Relaxed structures: MgB2GeO6

In MgB2GeO6, every Mg atom was replaced by Zn or Cd. Each began in the structure of MgB2GeO6, and the atoms and the lattice relaxed within its symmetry.

MgB2GeO6 (R-3), relaxed in AM05 (SIESTA):
{"group": "R-3", "cell": {"a": 4.616, "c": 14.442}, "sites": [["B", "6c", 0, 0, 0.241], ["Ge", "3b", 0, 0, 0.5], ["Mg", "3a", 0, 0, 0], ["O", "18f", 0.0195, 0.3096, 0.2443]]}

ZnB2GeO6 (R-3), relaxed in AM05 (SIESTA):
{"group": "R-3", "cell": {"a": 4.619, "c": 14.356}, "sites": [["B", "6c", 0, 0, 0.242], ["Ge", "3b", 0, 0, 0.5], ["O", "18f", 0.0207, 0.7108, 0.2446], ["Zn", "3a", 0, 0, 0]]}

CdB2GeO6 (R-3), relaxed in AM05 (SIESTA):
{"group": "R-3", "cell": {"a": 4.728, "c": 15.225}, "sites": [["B", "6c", 0, 0, 0.2355], ["Cd", "3a", 0, 0, 0], ["Ge", "3b", 0, 0, 0.5], ["O", "18f", 0.0227, 0.3951, 0.9063]]}

CdB2GeO6 (R-3), held on the lattice of MgB2GeO6, relaxed in AM05 (SIESTA):
{"group": "R-3", "cell": {"a": 4.616, "c": 14.443}, "sites": [["B", "6c", 0, 0, 0.2375], ["Cd", "3a", 0, 0, 0], ["Ge", "3b", 0, 0, 0.5], ["O", "18f", 0.02, 0.6278, 0.9083]]}
